Relaxed structures: Fm-3m Al(111) on P4/mmm BaNb4O6(001)

15 cells of Al(111) on 6 of BaNb4O6(001), with [10-1] along [100]; the film is strained by +3.0% and −0.9% in the plane and −0.6% along its normal. The learned potential PET-MAD placed the film on the substrate, for up to three pairs of terminations. DFT then relaxed up to 6 Å on each side of the interface, with the rest of the substrate held and the rest of the film rigid, and the same atoms of each slab alone.

The interface (Al90Ba12Nb48O72), relaxed in r2SCAN+rVV10:
222
Lattice="-8.3617 0 0 -4.1809 -12.5426 0 0 0 43.2" pbc="T T F"
O -10.457 -10.453 7.46
O -6.276 -10.453 7.46
O -6.276 -6.272 7.46
O -2.095 -6.272 7.46
O -6.276 -2.091 7.46
O -2.095 -2.091 7.46
Ba -8.36 -8.361 7.568
Ba -4.179 -8.361 7.568
Ba -8.36 -4.18 7.568
Ba -4.179 -4.18 7.568
Ba -8.36 0.001 7.568
Ba -4.179 0.001 7.568
O -8.362 -10.45 9.407
O -4.181 -10.45 9.407
O -10.454 -8.363 9.406
O -6.273 -8.363 9.406
O -8.362 -6.27 9.407
O -4.181 -6.27 9.407
O -6.273 -4.182 9.406
O -2.092 -4.182 9.406
O -8.362 -2.089 9.407
O -4.181 -2.089 9.407
O -6.273 -0.001 9.406
O -2.092 -0.001 9.406
Nb -10.452 -10.452 9.5
Nb -6.271 -10.452 9.5
Nb -6.271 -6.271 9.5
Nb -2.09 -6.271 9.5
Nb -6.271 -2.09 9.5
Nb -2.09 -2.09 9.5
Nb -10.45 -12.54 11.539
Nb -6.269 -12.54 11.539
Nb -8.364 -10.454 11.539
Nb -4.183 -10.454 11.539
Nb -10.45 -8.359 11.539
O -8.362 -8.364 11.514
Nb -6.269 -8.359 11.539
O -4.181 -8.364 11.514
Nb -8.364 -6.273 11.539
Nb -4.183 -6.273 11.539
O -8.362 -4.183 11.514
Nb -6.269 -4.178 11.539
O -4.181 -4.183 11.514
Nb -2.089 -4.178 11.539
Nb -8.364 -2.092 11.539
Nb -4.183 -2.092 11.539
O -4.181 -0.003 11.514
O 0 -0.003 11.514
Nb -10.452 -10.452 13.554
O -8.362 -10.452 13.646
Nb -6.271 -10.452 13.554
O -4.181 -10.452 13.646
O -10.452 -8.362 13.646
O -6.271 -8.362 13.646
O -8.362 -6.271 13.646
Nb -6.271 -6.271 13.554
O -4.181 -6.271 13.646
Nb -2.09 -6.271 13.554
O -6.271 -4.181 13.646
O -2.09 -4.181 13.646
O -8.362 -2.09 13.646
Nb -6.271 -2.09 13.554
O -4.181 -2.09 13.646
Nb -2.09 -2.09 13.554
O -6.271 0 13.646
O -2.09 0 13.646
O -10.452 -10.452 15.632
O -6.271 -10.452 15.632
Ba -8.362 -8.362 15.632
Ba -4.181 -8.362 15.632
O -6.271 -6.271 15.632
O -2.09 -6.271 15.632
Ba -8.362 -4.181 15.632
Ba -4.181 -4.181 15.632
O -6.271 -2.09 15.632
O -2.09 -2.09 15.632
Ba -4.181 0 15.632
Ba 0 0 15.632
O -6.271 -4.18 17.55
O -2.092 -4.18 17.549
O -4.181 -10.45 17.628
O -8.361 -6.291 17.642
O -4.181 -6.303 17.567
O -8.362 -2.055 17.565
O -4.182 -2.069 17.644
O -10.433 -12.533 17.662
O -6.292 -12.533 17.662
Nb -10.445 -10.451 17.747
O -8.362 -10.452 17.686
Nb -6.278 -10.451 17.747
O -10.433 -8.369 17.661
O -6.292 -8.369 17.662
Nb -10.444 -6.286 17.705
Nb -6.279 -6.286 17.705
Nb -6.263 -2.074 17.705
Nb -2.1 -2.074 17.704
O -8.361 -4.176 19.649
Nb -6.271 -4.179 19.639
Nb -2.089 -4.179 19.636
Nb -4.183 -10.45 19.742
Nb -4.182 -6.271 19.665
O -4.181 -4.182 19.65
Nb -8.362 -2.086 19.663
Nb -6.271 -12.539 19.781
O -4.18 -12.539 19.761
Nb -8.362 -10.45 19.809
Nb -10.452 -8.361 19.781
O -8.363 -8.353 19.798
Nb -6.273 -8.357 19.782
O -4.182 -8.361 19.761
Nb -8.364 -6.262 19.762
Nb -4.182 -2.097 19.766
Nb -6.268 -0.003 19.781
O -4.18 -0.005 19.799
O -4.179 -6.245 21.723
O -6.274 -4.18 21.687
O -2.091 -4.178 21.687
O -8.361 -2.112 21.718
O -4.182 -10.452 21.802
Nb -6.2 -6.183 21.769
Nb -2.158 -6.178 21.766
Nb -6.339 -2.177 21.776
Nb -2.019 -2.179 21.775
O -8.362 -10.459 21.905
Nb -6.226 -10.452 21.857
Nb -10.498 -10.447 21.858
O -10.343 -8.317 21.897
O -6.385 -8.32 21.901
O -8.362 -6.065 21.863
O -4.179 -2.286 21.86
O -6.165 -0.034 21.896
O -2.199 -0.037 21.896
Al -9.882 -8.12 23.816
Al -6.855 -8.108 23.826
Al -8.359 -5.648 23.767
Al -4.183 -2.596 23.794
Al -5.718 -0.217 23.816
Al -2.644 -0.216 23.815
Al -8.363 -10.421 23.901
Al -5.591 -5.45 24.425
Al -2.77 -5.459 24.427
Al -6.952 -2.921 24.416
Al -1.408 -2.914 24.413
Al -11.176 -10.435 24.529
Al -5.56 -10.43 24.532
Al -4.19 -7.926 24.491
Al -8.362 -0.422 24.481
Al -8.345 -7.036 26.397
Al -8.342 -12.026 26.453
Al -9.709 -9.528 26.59
Al -6.998 -9.527 26.605
Al -9.738 -4.587 26.614
Al -6.966 -4.574 26.624
Al -4.173 -4.505 26.646
Al -5.531 -1.996 26.578
Al -2.813 -1.993 26.576
Al -11.09 -12.111 26.661
Al -5.611 -12.105 26.668
Al -4.177 -9.57 26.727
Al -5.604 -7.08 26.664
Al -2.743 -7.08 26.655
Al -8.347 -2.069 26.662
Al -9.74 -11.248 28.918
Al -6.953 -11.248 28.918
Al -4.166 -11.248 28.918
Al -11.134 -8.739 28.918
Al -8.347 -8.739 28.918
Al -5.559 -8.739 28.918
Al -9.74 -6.231 28.918
Al -6.953 -6.231 28.918
Al -4.166 -6.231 28.918
Al -8.347 -3.722 28.918
Al -5.559 -3.722 28.918
Al -2.772 -3.722 28.918
Al -6.953 -1.214 28.918
Al -4.166 -1.214 28.918
Al -1.378 -1.214 28.918
Al -11.134 -10.412 31.201
Al -8.347 -10.412 31.201
Al -5.559 -10.412 31.201
Al -9.74 -7.903 31.201
Al -6.953 -7.903 31.201
Al -4.166 -7.903 31.201
Al -8.347 -5.394 31.201
Al -5.559 -5.394 31.201
Al -2.772 -5.394 31.201
Al -6.953 -2.886 31.201
Al -4.166 -2.886 31.201
Al -1.378 -2.886 31.201
Al -8.347 -0.377 31.201
Al -5.559 -0.377 31.201
Al -2.772 -0.377 31.201
Al -11.13 -12.059 33.479
Al -8.343 -12.059 33.479
Al -5.556 -12.059 33.479
Al -9.737 -9.551 33.479
Al -6.949 -9.551 33.479
Al -4.162 -9.551 33.479
Al -8.343 -7.042 33.479
Al -5.556 -7.042 33.479
Al -2.769 -7.042 33.479
Al -9.737 -4.534 33.479
Al -6.949 -4.534 33.479
Al -4.162 -4.534 33.479
Al -8.343 -2.025 33.479
Al -5.556 -2.025 33.479
Al -2.768 -2.025 33.479
Al -9.737 -11.206 35.785
Al -6.949 -11.206 35.785
Al -4.162 -11.206 35.785
Al -11.13 -8.698 35.785
Al -8.343 -8.698 35.785
Al -5.556 -8.698 35.785
Al -9.737 -6.189 35.785
Al -6.949 -6.189 35.785
Al -4.162 -6.189 35.785
Al -8.343 -3.681 35.785
Al -5.556 -3.681 35.785
Al -2.769 -3.681 35.785
Al -6.949 -1.172 35.785
Al -4.162 -1.172 35.785
Al -1.375 -1.172 35.785

The strained slab of Fm-3m Al(111) alone (Al90), relaxed in r2SCAN+rVV10:
90
Lattice="-8.3617 0 0 -4.1809 -12.5426 0 0 0 25.6" pbc="T T F"
Al -11.136 -10.382 7.043
Al -8.349 -10.382 7.043
Al -5.561 -10.382 7.043
Al -9.742 -7.873 7.043
Al -6.955 -7.874 7.043
Al -4.168 -7.873 7.043
Al -8.349 -5.365 7.043
Al -5.561 -5.365 7.043
Al -2.774 -5.365 7.043
Al -6.955 -2.857 7.043
Al -4.168 -2.857 7.043
Al -1.381 -2.857 7.043
Al -8.348 -0.348 7.043
Al -5.561 -0.348 7.043
Al -2.774 -0.348 7.043
Al -11.146 -12.041 9.368
Al -8.359 -12.041 9.368
Al -5.572 -12.041 9.368
Al -9.752 -9.533 9.368
Al -6.965 -9.533 9.368
Al -4.178 -9.533 9.368
Al -8.359 -7.024 9.367
Al -5.571 -7.024 9.368
Al -2.784 -7.024 9.368
Al -9.752 -4.516 9.367
Al -6.965 -4.516 9.368
Al -4.178 -4.516 9.368
Al -8.359 -2.007 9.368
Al -5.572 -2.007 9.368
Al -2.784 -2.007 9.368
Al -9.74 -11.195 11.658
Al -6.953 -11.195 11.658
Al -4.166 -11.195 11.658
Al -11.134 -8.687 11.658
Al -8.347 -8.687 11.658
Al -5.56 -8.687 11.658
Al -9.74 -6.178 11.658
Al -6.953 -6.178 11.658
Al -4.166 -6.178 11.658
Al -8.347 -3.67 11.658
Al -5.56 -3.67 11.658
Al -2.772 -3.67 11.658
Al -6.953 -1.161 11.658
Al -4.166 -1.161 11.658
Al -1.379 -1.161 11.658
Al -11.134 -10.359 13.941
Al -8.347 -10.359 13.941
Al -5.56 -10.359 13.941
Al -9.74 -7.851 13.941
Al -6.953 -7.851 13.941
Al -4.166 -7.851 13.941
Al -8.347 -5.342 13.941
Al -5.56 -5.342 13.941
Al -2.772 -5.342 13.941
Al -6.953 -2.834 13.941
Al -4.166 -2.834 13.941
Al -1.379 -2.834 13.941
Al -8.347 -0.325 13.941
Al -5.56 -0.325 13.941
Al -2.772 -0.325 13.941
Al -11.13 -12.007 16.219
Al -8.343 -12.007 16.219
Al -5.556 -12.007 16.219
Al -9.737 -9.498 16.219
Al -6.95 -9.498 16.219
Al -4.162 -9.498 16.219
Al -8.343 -6.99 16.219
Al -5.556 -6.99 16.219
Al -2.769 -6.99 16.219
Al -9.737 -4.481 16.219
Al -6.95 -4.481 16.219
Al -4.162 -4.481 16.219
Al -8.343 -1.973 16.219
Al -5.556 -1.973 16.219
Al -2.769 -1.973 16.219
Al -9.737 -11.154 18.525
Al -6.95 -11.154 18.525
Al -4.162 -11.154 18.525
Al -11.131 -8.645 18.525
Al -8.343 -8.645 18.525
Al -5.556 -8.645 18.525
Al -9.737 -6.137 18.525
Al -6.95 -6.137 18.525
Al -4.162 -6.137 18.525
Al -8.343 -3.628 18.525
Al -5.556 -3.628 18.525
Al -2.769 -3.628 18.525
Al -6.95 -1.12 18.525
Al -4.162 -1.12 18.525
Al -1.375 -1.12 18.525

The interface (Al90Ba12Nb48O72), relaxed in r2SCAN+rVV10:
222
Lattice="-8.3617 0 0 -4.1809 -12.5426 0 0 0 43.2" pbc="T T F"
O -8.361 -10.454 6.984
O -4.181 -10.454 6.984
O -10.454 -8.361 6.981
O -6.273 -8.361 6.981
O -8.361 -6.274 6.984
O -4.181 -6.274 6.984
O -6.273 -4.18 6.981
O -2.092 -4.18 6.981
O -8.361 -2.093 6.984
O -4.181 -2.093 6.984
O -6.273 0 6.981
O -2.092 0 6.981
Nb -10.446 -10.446 7.103
Nb -6.265 -10.446 7.103
Nb -10.446 -6.265 7.103
Nb -6.265 -6.265 7.103
Nb -6.265 -2.084 7.103
Nb -2.084 -2.084 7.103
Nb -8.36 -10.454 9.037
Nb -4.179 -10.454 9.037
Nb -10.448 -8.371 9.038
Nb -6.268 -8.371 9.038
Nb -8.36 -6.274 9.037
Nb -4.179 -6.274 9.037
Nb -6.268 -4.19 9.038
Nb -2.087 -4.19 9.038
Nb -8.36 -2.093 9.037
Nb -4.179 -2.093 9.037
Nb -6.268 -0.009 9.038
Nb -2.087 -0.009 9.038
O -8.359 -8.364 9.143
O -4.178 -8.364 9.143
O -8.359 -4.183 9.143
O -4.178 -4.183 9.143
O -8.359 -0.003 9.143
O -4.178 -0.003 9.143
Nb -10.45 -10.453 11.124
Nb -6.27 -10.453 11.124
Nb -10.45 -6.272 11.124
Nb -6.27 -6.272 11.124
Nb -6.27 -2.091 11.124
Nb -2.089 -2.091 11.124
O -8.361 -10.456 11.195
O -4.181 -10.456 11.195
O -10.451 -8.362 11.196
O -6.27 -8.362 11.196
O -8.361 -6.275 11.195
O -4.181 -6.275 11.195
O -6.27 -4.181 11.196
O -2.089 -4.181 11.196
O -8.361 -2.094 11.195
O -4.181 -2.094 11.195
O -6.27 -0.001 11.196
O -2.089 -0.001 11.196
O -10.452 -10.452 13.172
O -6.271 -10.452 13.172
Ba -8.362 -8.362 13.172
Ba -4.181 -8.362 13.172
O -6.271 -6.271 13.172
O -2.09 -6.271 13.172
Ba -8.362 -4.181 13.172
Ba -4.181 -4.181 13.172
O -6.271 -2.09 13.172
O -2.09 -2.09 13.172
Ba -4.181 0 13.172
Ba 0 0 13.172
Nb -10.452 -10.452 15.25
O -8.362 -10.452 15.158
Nb -6.271 -10.452 15.25
O -4.181 -10.452 15.158
O -10.452 -8.362 15.158
O -6.271 -8.362 15.158
O -8.362 -6.271 15.158
Nb -6.271 -6.271 15.25
O -4.181 -6.271 15.158
Nb -2.09 -6.271 15.25
O -6.271 -4.181 15.158
O -2.09 -4.181 15.158
O -8.362 -2.09 15.158
Nb -6.271 -2.09 15.25
O -4.181 -2.09 15.158
Nb -2.09 -2.09 15.25
O -6.271 0 15.158
O -2.09 0 15.158
Nb -8.361 -10.452 17.267
Nb -4.182 -10.453 17.266
Nb -10.452 -8.361 17.265
O -8.362 -8.362 17.279
Nb -6.271 -8.363 17.265
O -4.181 -8.361 17.278
Nb -8.363 -6.272 17.266
Nb -4.18 -6.271 17.267
O -8.362 -4.181 17.277
Nb -6.271 -4.179 17.265
O -4.181 -4.181 17.278
Nb -2.09 -4.182 17.265
Nb -8.361 -2.091 17.267
Nb -4.183 -2.091 17.268
Nb -6.271 -0.002 17.266
O -4.181 0 17.278
Nb -2.09 0.001 17.265
O 0 0 17.277
Nb -10.453 -10.452 19.355
O -8.363 -10.452 19.387
Nb -6.27 -10.453 19.352
O -4.181 -10.453 19.384
O -10.453 -8.361 19.384
O -6.272 -8.361 19.385
O -8.363 -6.271 19.384
Nb -6.271 -6.27 19.356
O -4.182 -6.271 19.387
Nb -2.09 -6.27 19.354
O -6.273 -4.181 19.386
O -2.09 -4.18 19.386
O -8.363 -2.09 19.384
Nb -6.273 -2.091 19.352
O -4.182 -2.09 19.389
Nb -2.09 -2.091 19.352
O -6.273 0.001 19.387
O -2.09 0 19.385
O -6.266 -10.451 21.302
O -10.461 -10.445 21.303
O -10.448 -6.268 21.302
O -6.28 -6.271 21.302
O -6.284 -2.09 21.307
O -2.083 -2.087 21.305
Ba -8.358 -8.362 21.409
Ba -4.178 -8.37 21.411
Ba -8.361 -4.179 21.42
Ba -4.178 -4.176 21.421
Ba -4.179 -0.003 21.415
Ba -0.004 -0.01 21.419
Al -6.923 -2.145 24.738
Al -1.337 -2.147 24.749
Al -9.719 -12.184 24.839
Al -6.905 -12.187 24.833
Al -11.099 -9.665 24.779
Al -8.314 -9.702 24.849
Al -5.528 -9.668 24.787
Al -9.706 -7.169 24.792
Al -6.917 -7.172 24.788
Al -4.132 -7.137 24.845
Al -5.541 -4.647 24.837
Al -2.724 -4.646 24.829
Al -4.132 -2.147 24.805
Al -4.13 -12.17 24.908
Al -8.313 -4.673 24.91
Al -11.095 -11.328 27.148
Al -8.311 -11.345 27.143
Al -5.528 -11.329 27.145
Al -9.709 -8.828 27.127
Al -6.915 -8.829 27.127
Al -4.13 -8.831 27.122
Al -8.31 -6.34 27.143
Al -5.528 -6.323 27.134
Al -2.733 -6.321 27.134
Al -6.915 -3.8 27.143
Al -4.131 -3.808 27.131
Al -1.347 -3.799 27.14
Al -8.309 -1.321 27.126
Al -5.528 -1.311 27.122
Al -2.733 -1.31 27.12
Al -9.683 -10.507 29.427
Al -6.896 -10.507 29.427
Al -4.108 -10.507 29.427
Al -8.289 -7.999 29.427
Al -5.502 -7.999 29.427
Al -2.715 -7.999 29.427
Al -9.683 -5.49 29.427
Al -6.896 -5.49 29.427
Al -4.108 -5.49 29.427
Al -8.289 -2.982 29.427
Al -5.502 -2.982 29.427
Al -2.715 -2.982 29.427
Al -6.896 -0.473 29.427
Al -4.108 -0.473 29.427
Al -1.321 -0.473 29.427
Al -9.683 -12.18 31.71
Al -6.896 -12.18 31.71
Al -4.108 -12.18 31.71
Al -11.076 -9.671 31.71
Al -8.289 -9.671 31.71
Al -5.502 -9.671 31.71
Al -9.683 -7.162 31.71
Al -6.896 -7.162 31.71
Al -4.108 -7.162 31.71
Al -8.289 -4.654 31.71
Al -5.502 -4.654 31.71
Al -2.715 -4.654 31.71
Al -6.896 -2.145 31.71
Al -4.108 -2.145 31.71
Al -1.321 -2.145 31.71
Al -11.073 -11.319 33.988
Al -8.286 -11.319 33.988
Al -5.498 -11.319 33.988
Al -9.679 -8.81 33.988
Al -6.892 -8.81 33.988
Al -4.105 -8.81 33.988
Al -8.286 -6.302 33.988
Al -5.498 -6.302 33.988
Al -2.711 -6.302 33.988
Al -6.892 -3.793 33.988
Al -4.105 -3.793 33.988
Al -1.318 -3.793 33.988
Al -8.286 -1.285 33.988
Al -5.498 -1.285 33.988
Al -2.711 -1.285 33.988
Al -9.679 -10.466 36.294
Al -6.892 -10.466 36.294
Al -4.105 -10.466 36.294
Al -8.286 -7.957 36.294
Al -5.498 -7.957 36.294
Al -2.711 -7.957 36.294
Al -9.679 -5.449 36.294
Al -6.892 -5.449 36.294
Al -4.105 -5.449 36.294
Al -8.286 -2.94 36.294
Al -5.498 -2.94 36.294
Al -2.711 -2.94 36.294
Al -6.892 -0.432 36.294
Al -4.105 -0.432 36.294
Al -1.318 -0.432 36.294
